Relaxed point defects in Cu2SiZnTe4 (I-4)

Each is one defect in a periodic cell, named by the atoms that it adds and removes. Nearby atoms may have rearranged, and its site needn't be the most stable one. Unless it was free, the lattice is the bulk crystal's, which may come from another functional.

One Te vacancy (Cu16Si8Te31Zn8), relaxed in r2SCAN+rVV10:
63
Lattice="-11.9084 0 0 0 -11.9084 0 17.8626 17.8626 11.8095" pbc="T T T"
Cu -5.992 -5.952 0.037
Si -2.995 -2.969 0.022
Cu -5.987 0.016 0.017
Si -9.068 -9.053 0.122
Si -2.986 -8.878 0.079
Cu -0.047 -6.007 0.062
Si -8.962 -2.972 0.054
Cu 1.361 1.445 1.162
Te -7.501 -7.509 1.465
Te -4.498 -4.425 1.5
Te 1.436 -4.43 1.498
Te -7.487 -1.467 1.497
Te -4.52 1.55 1.486
Te -1.367 -7.637 1.568
Te -1.517 -1.535 1.571
Zn 2.752 0.148 2.789
Zn -2.907 -6.001 2.935
Zn 2.939 -5.986 3.021
Cu -0.009 -2.99 3.019
Cu -5.97 -2.932 2.963
Cu -5.996 3.014 2.967
Zn -2.98 0.114 3.053
Te -1.282 1.603 4.345
Te 4.492 -4.424 4.449
Te 1.424 -1.456 4.433
Te 4.402 1.545 4.392
Te 1.314 4.417 4.391
Te -1.469 -4.435 4.494
Te -4.531 -1.466 4.465
Te -4.51 4.446 4.453
Cu -2.912 2.941 5.849
Cu 2.955 -2.941 5.903
Si -0.049 0.041 5.903
Si 5.883 0.044 5.882
Cu 2.898 3.035 5.875
Si 0.027 5.955 5.92
Si 5.947 5.966 5.908
Cu 8.898 8.955 5.931
Te 7.447 1.48 7.34
Te 1.493 1.462 7.381
Te 4.404 4.526 7.36
Te 10.386 4.521 7.371
Te 1.513 7.442 7.402
Te 7.446 7.412 7.39
Te 4.41 10.495 7.379
Te 10.369 10.487 7.385
Zn 5.93 3.011 8.864
Zn 11.898 2.999 8.873
Cu 3.006 5.997 8.905
Cu 8.953 5.987 8.869
Zn 5.974 9.002 8.866
Zn 11.886 8.97 8.894
Cu 2.96 11.945 8.889
Cu 8.901 11.949 8.866
Te 7.495 4.539 10.381
Te 13.433 4.52 10.374
Te 4.46 7.485 10.416
Te 10.348 7.457 10.39
Te 7.496 10.452 10.404
Te 13.433 10.47 10.388
Te 4.433 13.379 10.392
Te 10.35 13.396 10.381
Cu 17.697 17.711 11.754
